Relaxed structures: P21/m Nb2Se3(10-1) on Fm-3m TbN(100)

1 cell of Nb2Se3(10-1) on 3 of TbN(100), with [010] along [011]; the film is strained by +4.7% and +0.7% in the plane and −1.6% along its normal. The learned potential PET-MAD placed the film on the substrate, for up to three pairs of terminations. DFT then relaxed up to 6 Å on each side of the interface, with the rest of the substrate held and the rest of the film rigid, and the same atoms of each slab alone.

The interface (27 N, 8 Nb, 12 Se and 27 Tb atoms), relaxed in r2SCAN+rVV10:
74
Lattice="3.4758 0 0 0 10.4274 0 0 0 44.8" pbc="T T F"
N 1.733 1.734 6.637
Tb 0 3.474 6.604
N 1.733 5.21 6.637
Tb 0 6.95 6.604
N 1.733 8.686 6.637
Tb 0 10.425 6.604
Tb 1.742 1.739 8.976
N 3.47 3.474 8.96
Tb 1.742 5.214 8.976
N 3.47 6.95 8.96
Tb 1.742 8.69 8.976
N 3.47 10.426 8.96
Tb 0 0 11.42
N 1.738 1.738 11.42
Tb 0 3.476 11.42
N 1.738 5.214 11.42
Tb 0 6.952 11.42
N 1.738 8.69 11.42
N 0 0 13.877
Tb 1.738 1.738 13.877
N 0 3.476 13.877
Tb 1.738 5.214 13.877
N 0 6.952 13.877
Tb 1.738 8.69 13.877
Tb 0 0 16.335
N 1.738 1.738 16.335
Tb 0 3.476 16.335
N 1.738 5.214 16.335
Tb 0 6.952 16.335
N 1.738 8.69 16.335
N 0 0 18.793
Tb 1.738 1.738 18.793
N 0 3.476 18.793
Tb 1.738 5.214 18.793
N 0 6.952 18.793
Tb 1.738 8.69 18.793
Tb 0 0 21.251
N 1.738 1.738 21.251
Tb 0 3.476 21.251
N 1.738 5.214 21.251
Tb 0 6.952 21.251
N 1.738 8.69 21.251
Tb 1.738 1.742 23.715
N 0 3.477 23.718
Tb 1.738 5.212 23.701
N 0 6.968 23.707
Tb 1.738 8.699 23.728
N 0 10.415 23.726
N 1.738 1.732 26.008
N 1.738 5.229 25.99
Tb 0 6.939 26.128
N 1.738 8.706 26.132
Tb 0.001 0.03 26.171
Tb 0.001 3.482 26.157
Se 1.74 3.508 28.87
Se 0.002 6.774 29.03
Se 0.002 0.308 29.193
Nb 1.74 8.808 29.548
Nb 1.74 5.402 30.568
Nb 0.003 2.798 30.651
Nb 0.003 9.805 31.63
Se 1.741 7.918 31.95
Se 1.741 1.417 32.31
Se 0.002 4.742 32.299
Se 0.003 9.678 34.671
Se 1.738 6.378 34.814
Se 0.004 3.254 34.971
Nb 1.742 1.339 35.255
Nb 1.739 8.341 36.413
Nb 3.474 5.827 36.602
Nb 3.473 2.381 37.295
Se 1.736 0.52 37.748
Se 1.741 4.317 38.057
Se 0 7.782 38.23

The strained slab of P21/m Nb2Se3(10-1) alone (8 Nb and 12 Se atoms), relaxed in r2SCAN+rVV10:
20
Lattice="3.4758 0 0 0 10.4274 0 0 0 23.04" pbc="T T F"
Se 1.745 3.497 6.821
Se 0.007 6.881 6.913
Se 0.007 0.27 7.269
Nb 1.745 8.809 7.707
Nb 1.745 5.458 8.451
Nb 0.007 2.796 8.62
Nb 0.007 9.827 9.745
Se 1.745 7.916 10.062
Se 0.007 4.781 10.204
Se 1.745 1.466 10.329
Se 0.006 9.731 12.688
Se 1.741 6.431 12.831
Se 0.007 3.307 12.988
Nb 1.745 1.392 13.271
Nb 1.742 8.394 14.43
Nb 0.001 5.88 14.619
Nb 0 2.434 15.311
Se 1.739 0.573 15.765
Se 1.744 4.37 16.074
Se 0.003 7.835 16.247
